Relaxed surfaces of PdCd7Hg8O16 (P21/c)

Miller indices refer to the conventional cell with roughly a = 6.5 Å, b = 7.1 Å, c = 24.1 Å, beta = 107.9°. A slab's termination, or an adsorbate's site, needn't be the most stable one. Unless it was free, the lattice is the bulk crystal's, which may come from another functional.

A (001) slab (14 Cd, 16 Hg, 32 O and 2 Pd atoms), relaxed in r2SCAN with the first 32 atoms held:
64
Lattice="6.2431 0 0 0 7.0154 0 0 0 36.8638" pbc="T T F"
O 1.66 5.134 13.245
O 1.707 1.579 13.272
Hg 3.475 5.112 14.038
Cd 0.333 6.867 14.005
Hg 3.523 1.605 14.064
Cd 0.422 3.359 14.097
O 5.291 5.087 14.829
O 5.338 1.626 14.857
O 1.123 6.811 16.13
O 1.217 3.378 16.297
Hg 2.926 6.863 16.941
Cd 6.144 1.593 17.015
Cd 6.061 5.146 16.981
Hg 3.003 3.374 17.175
O 4.74 6.911 17.73
O 4.859 3.334 17.945
O 0.935 0.992 18.919
O 0.326 4.997 19.199
Hg 2.538 1.654 19.837
Cd 5.447 0 19.915
Pd 5.447 3.508 19.915
Hg 2.114 5.361 19.993
O 4.326 2.019 20.632
O 3.717 6.023 20.911
O 6.036 3.681 21.886
O 6.155 0.104 22.101
Hg 1.649 3.642 22.655
Cd 4.834 1.869 22.85
Cd 4.751 5.422 22.816
Hg 1.726 0.152 22.89
O 3.435 3.637 23.534
O 3.529 0.205 23.701
O 2.356 1.412 7.534
O 2.354 5.297 7.537
Hg 4.261 1.404 8.138
Hg 4.259 5.308 8.143
Pd 1.154 6.864 8.099
Cd 1.334 3.354 8.187
O 6.204 1.463 8.693
O 6.202 5.25 8.697
O 2.151 3.359 10.294
O 2.213 6.868 10.42
Hg 4.005 3.355 11.032
Cd 0.914 1.58 11.07
Cd 0.899 5.141 11.051
Hg 4.006 6.871 11.216
O 5.84 3.354 11.783
O 5.881 6.874 11.86
O 5.589 1.94 25.01
O 5.561 5.384 24.993
Hg 1.183 1.932 25.735
Hg 1.156 5.391 25.719
Cd 4.317 0.154 25.833
Cd 4.274 3.661 25.782
O 2.999 1.919 26.498
O 2.975 5.407 26.481
O 4.951 0.153 28.097
O 4.944 3.665 28.1
Cd 3.558 1.915 28.701
Cd 3.552 5.41 28.688
Hg 0.578 0.153 28.767
Hg 0.566 3.664 28.779
O 2.42 0.154 29.446
O 2.408 3.663 29.46

A (001) slab (14 Cd, 16 Hg, 32 O and 2 Pd atoms), relaxed in r2SCAN with the first 32 atoms held:
64
Lattice="6.2431 0 0 0 7.0154 0 0 0 36.5651" pbc="T T F"
O 2.139 6.842 12.946
O 2.258 3.404 13.161
Hg 3.995 6.881 13.715
Cd 0.937 1.638 13.91
Cd 0.854 5.101 13.876
Hg 4.072 3.356 13.95
O 5.781 6.886 14.594
O 5.875 3.303 14.761
O 1.66 5.134 16.034
O 1.707 1.579 16.062
Hg 3.475 5.112 16.827
Cd 0.333 6.867 16.794
Hg 3.523 1.605 16.853
Cd 0.422 3.359 16.886
O 5.338 1.626 17.646
O 5.291 5.087 17.618
O 1.123 6.811 18.919
O 1.217 3.378 19.087
Hg 2.926 6.863 19.73
Cd 6.144 1.593 19.804
Cd 6.061 5.146 19.77
Hg 3.003 3.374 19.965
O 4.74 6.911 20.519
O 4.859 3.334 20.734
O 0.935 0.992 21.709
O 0.326 4.997 21.988
Hg 2.538 1.654 22.627
Cd 5.447 0 22.705
Pd 5.447 3.508 22.705
Hg 2.114 5.361 22.783
O 4.326 2.019 23.421
O 3.717 6.023 23.701
O 3.458 3.634 7.161
O 3.567 0.078 7.536
Hg 5.297 3.614 7.875
Cd 2.41 1.881 8.128
Cd 2.353 5.308 8.096
Hg 5.383 0.09 8.306
O 0.91 3.576 8.603
O 1.038 0.137 8.958
O 3.293 2.54 10.058
O 2.657 5.47 10.324
Hg 4.906 1.859 10.927
Cd 1.529 3.496 10.948
Pd 1.575 7.003 10.966
Hg 4.461 5.138 11.084
O 0.47 1.497 11.669
O 6.099 4.514 11.955
O 6.028 3.696 24.682
O 6.131 0.115 24.909
Hg 1.654 3.654 25.409
Hg 1.72 0.17 25.642
Cd 4.754 5.439 25.632
Cd 4.851 1.897 25.662
O 3.446 3.653 26.256
O 3.529 0.23 26.415
O 5.489 1.947 27.925
O 5.445 5.412 27.912
Cd 4.05 3.675 28.49
Cd 4.089 0.174 28.573
Hg 1.111 1.941 28.613
Hg 1.074 5.417 28.578
O 2.948 1.935 29.315
O 2.913 5.425 29.265
